Relaxed point defects in Ag2HgGeTeSe3 (Cm)

Each is one defect in a periodic cell, named by the atoms that it adds and removes. Nearby atoms may have rearranged, and its site needn't be the most stable one. Unless it was free, the lattice is the bulk crystal's, which may come from another functional.

As in place of one Se atom (Ag12AsGe6Hg6Se17Te6, charge -1), relaxed in r2SCAN+rVV10:
48
Lattice="8.4717 -4.1739 -6.0052 4.3979 -8.3478 6.0854 -4.3979 -8.3478 -6.0854" pbc="T T T"
Hg 6 -12.171 -9.314
Se 4.211 -8.324 -7.807
Te 3.857 -12.601 -7.504
Ag 4.336 -10.279 -6.108
Ag 4.348 -14.885 -5.985
Ag 0.02 -10.658 -5.992
Ag 4.368 -6.505 -5.976
Se 2.118 -14.787 -4.573
Se 6.438 -14.412 -4.561
Se 6.435 -10.597 -4.595
Se 2.155 -10.253 -4.574
Se 6.334 -18.964 -4.535
Se -2.177 -10.556 -4.549
Se 2.167 -6.44 -4.54
Se 6.438 -6.046 -4.528
Ge 10.515 -16.745 -3.173
Ge 6.259 -12.49 -3.148
Ge 1.959 -8.355 -3.123
Hg 6.183 -8.343 -3.071
Ge 10.539 -8.31 -3.109
Ge 6.242 -4.156 -3.073
Hg 6.227 -16.676 -3.019
Hg 1.886 -12.496 -3.046
Hg 10.473 -12.502 -3.008
Hg 1.843 -4.179 -3.017
Se 4.333 -12.545 -1.774
Se -0.008 -8.401 -1.836
Se 8.595 -8.356 -1.746
Se 4.29 -4.165 -1.735
Te 3.952 -16.709 -1.441
Te -0.377 -12.607 -1.45
Te 8.207 -12.562 -1.405
Te 3.957 -8.384 -1.429
Te -0.423 -4.171 -1.441
Ag 0.17 -10.271 -0.054
Ag 0.195 -6.534 -0.068
Ag 8.675 -10.251 0.007
Ag 4.425 -6.061 0.019
Ag 0.178 -1.874 -0.001
Ag 0.1 -14.879 0.104
Ag 4.492 -14.39 0.051
Ag 4.419 -10.7 0.062
As 2.255 -14.338 1.249
Se 2.214 -10.568 1.504
Se 6.51 -10.26 1.534
Se 2.216 -6.064 1.482
Ge 6.354 -8.341 2.95
Se 4.412 -8.344 4.305

As in place of one Se atom (Ag12AsGe6Hg6Se17Te6, charge +1), relaxed in r2SCAN+rVV10:
48
Lattice="8.4717 -4.1739 -6.0052 4.3979 -8.3478 6.0854 -4.3979 -8.3478 -6.0854" pbc="T T T"
Hg 6.202 -12.522 -9.017
Se 4.201 -8.374 -7.823
Te 3.842 -12.549 -7.51
Ag 4.339 -10.254 -6.052
Ag 4.323 -14.825 -5.997
Ag 0.042 -10.694 -6.024
Ag 4.342 -6.527 -6.032
Se 6.424 -18.956 -4.572
Se 2.092 -14.797 -4.585
Se -2.207 -10.618 -4.633
Se 2.14 -10.241 -4.591
Se 2.117 -6.466 -4.61
Se -2.2 -6.081 -4.623
Se 6.426 -6.071 -4.563
Se 6.419 -14.427 -4.519
Se 6.424 -10.612 -4.534
Hg 1.918 -4.2 -3.161
Hg 6.158 -16.723 -3.055
Ge 10.536 -16.736 -3.085
Hg 1.92 -12.514 -3.149
Ge 6.244 -12.515 -3.093
Ge 1.902 -8.346 -3.124
Hg 6.171 -8.326 -3.062
Ge 10.535 -8.297 -3.07
Ge 6.262 -4.162 -3.125
Hg 10.394 -12.529 -3.048
Se 4.293 -12.524 -1.756
Se 4.304 -4.154 -1.791
As -0.042 -8.342 -1.713
Se 8.596 -8.334 -1.718
Te 3.936 -16.724 -1.404
Te 8.211 -12.536 -1.356
Te -0.282 -12.415 -1.438
Te 3.931 -8.335 -1.44
Te -0.283 -4.283 -1.443
Ag 0.138 -14.793 -0.078
Ag 0.125 -1.895 -0.08
Ag 4.415 -14.39 0.022
Ag 4.427 -10.632 -0.003
Ag 0.166 -10.116 0.024
Ag 0.184 -6.562 0.026
Ag 4.417 -6.019 -0.012
Ag 8.714 -10.2 0.058
Se 2.25 -10.635 1.514
Se 6.497 -10.24 1.507
Se 2.257 -6.056 1.536
Ge 6.364 -8.346 2.958
Se 4.386 -8.346 4.292

As in place of one Se atom (Ag12AsGe6Hg6Se17Te6, atomic moments summing to 0.7 μB), relaxed in r2SCAN+rVV10:
48
Lattice="8.4717 -4.1739 -6.0052 4.3979 -8.3478 6.0854 -4.3979 -8.3478 -6.0854" pbc="T T T"
Hg 6.26 -12.503 -8.928
Se 4.2 -8.36 -7.828
Te 3.831 -12.55 -7.52
Ag 4.332 -10.256 -6.068
Ag 4.33 -14.834 -6.01
Ag 0.037 -10.696 -6.001
Ag 4.342 -6.527 -6.014
Se 6.404 -18.945 -4.564
Se 2.103 -14.79 -4.594
Se -2.191 -10.604 -4.599
Se 2.142 -10.231 -4.591
Se 2.113 -6.454 -4.605
Se -2.182 -6.08 -4.598
Se 6.424 -6.059 -4.565
Se 6.41 -14.426 -4.531
Se 6.407 -10.601 -4.544
Ge 10.535 -16.711 -3.095
Hg 1.923 -12.497 -3.137
Ge 6.248 -12.506 -3.113
Hg 10.41 -12.513 -3.066
Ge 1.892 -8.338 -3.126
Ge 10.538 -8.316 -3.09
Hg 1.914 -4.195 -3.136
Ge 6.251 -4.155 -3.126
Hg 6.16 -16.697 -3.038
Hg 6.185 -8.316 -3.046
Se 4.305 -12.54 -1.766
Se 4.304 -4.153 -1.782
As 0.007 -8.353 -1.656
Se 8.604 -8.349 -1.73
Te -0.306 -12.511 -1.468
Te 3.929 -8.349 -1.454
Te -0.315 -4.198 -1.464
Te 3.915 -16.734 -1.421
Te 8.21 -12.551 -1.387
Ag 0.149 -14.85 -0.005
Ag 4.41 -14.414 0.017
Ag 4.428 -10.651 -0.002
Ag 0.149 -10.223 0
Ag 8.708 -10.231 0.04
Ag 0.153 -6.484 0.005
Ag 4.422 -6.038 -0.013
Ag 0.154 -1.846 -0.034
Se 2.24 -10.624 1.491
Se 6.5 -10.24 1.499
Se 2.241 -6.057 1.496
Ge 6.354 -8.339 2.938
Se 4.39 -8.341 4.276
